Relaxed structures: Fm-3m BaSe(100) on P-421m BaS3(001)

2 cells of BaSe(100) on 1 of BaS3(001), with [010] along [100]; the film is strained by +3.9% and +3.9% in the plane and −1.2% along its normal. The learned potential PET-MAD placed the film on the substrate, for up to three pairs of terminations. DFT then relaxed up to 6 Å on each side of the interface, with the rest of the substrate held and the rest of the film rigid, and the same atoms of each slab alone.

The interface (22 Ba, 30 S and 12 Se atoms), relaxed in r2SCAN+rVV10:
64
Lattice="6.8689 0 0 0 6.8689 0 0 0 53.76" pbc="T T F"
S 5.651 2.229 6.898
S 1.2 4.654 6.911
S 6.857 3.437 8.075
Ba 6.864 0.014 8.765
Ba 3.431 3.442 8.763
S 3.437 0.001 9.634
S 2.197 1.24 10.737
S 4.675 5.627 10.733
S 5.623 2.189 10.999
S 1.236 4.675 10.995
S 6.867 3.432 12.114
Ba 0 0 12.974
Ba 3.434 3.434 12.974
S 3.434 0 13.838
S 2.204 1.231 14.961
S 4.665 5.638 14.961
S 5.638 2.204 15.152
S 1.231 4.665 15.152
S 0 3.434 16.274
Ba 0 0 17.138
Ba 3.434 3.434 17.138
S 3.434 0 18.002
S 2.204 1.231 19.125
S 4.665 5.638 19.125
S 5.638 2.204 19.315
S 1.231 4.665 19.315
S 0 3.434 20.438
Ba 0 0 21.302
Ba 3.434 3.434 21.302
S 3.436 6.867 22.149
S 2.197 1.237 23.268
S 4.675 5.628 23.267
S 5.632 2.193 23.56
S 1.24 4.674 23.564
S 0.001 3.432 24.67
Ba 3.437 3.434 25.543
Ba 0.002 0.002 25.552
S 3.443 6.866 26.189
S 2.206 1.236 27.309
S 4.677 5.625 27.31
Se 5.221 1.764 30.386
Se 1.701 5.116 30.388
Ba 1.755 1.714 30.482
Ba 5.171 5.168 30.481
Se 1.758 1.714 33.699
Ba 5.186 1.729 33.67
Ba 1.742 5.154 33.671
Se 5.17 5.169 33.699
Ba 1.748 1.725 36.964
Se 5.182 1.725 36.964
Se 1.748 5.159 36.964
Ba 5.182 5.159 36.964
Se 1.748 1.725 40.228
Ba 5.182 1.725 40.228
Ba 1.748 5.159 40.228
Se 5.182 5.159 40.228
Ba 1.753 1.728 43.514
Se 5.179 1.724 43.506
Se 1.744 5.158 43.506
Ba 5.187 5.163 43.514
Se 1.746 1.723 46.719
Ba 5.183 1.724 46.69
Ba 1.748 5.159 46.69
Se 5.181 5.157 46.719

The strained slab of Fm-3m BaSe(100) alone (12 Ba and 12 Se atoms), relaxed in r2SCAN+rVV10:
24
Lattice="6.8689 0 0 0 6.8689 0 0 0 30.24" pbc="T T F"
Ba 1.753 1.726 7.027
Se 5.185 1.725 6.992
Se 1.751 5.16 6.992
Ba 5.187 5.16 7.027
Se 1.75 1.727 10.215
Ba 5.186 1.727 10.205
Ba 1.752 5.161 10.205
Se 5.184 5.161 10.215
Ba 1.751 1.726 13.493
Se 5.186 1.726 13.493
Se 1.751 5.161 13.493
Ba 5.186 5.161 13.493
Se 1.751 1.726 16.757
Ba 5.186 1.726 16.757
Ba 1.751 5.161 16.757
Se 5.186 5.161 16.757
Ba 1.757 1.73 20.043
Se 5.183 1.725 20.035
Se 1.748 5.16 20.035
Ba 5.191 5.165 20.043
Se 1.75 1.724 23.248
Ba 5.186 1.726 23.219
Ba 1.752 5.161 23.219
Se 5.184 5.159 23.248
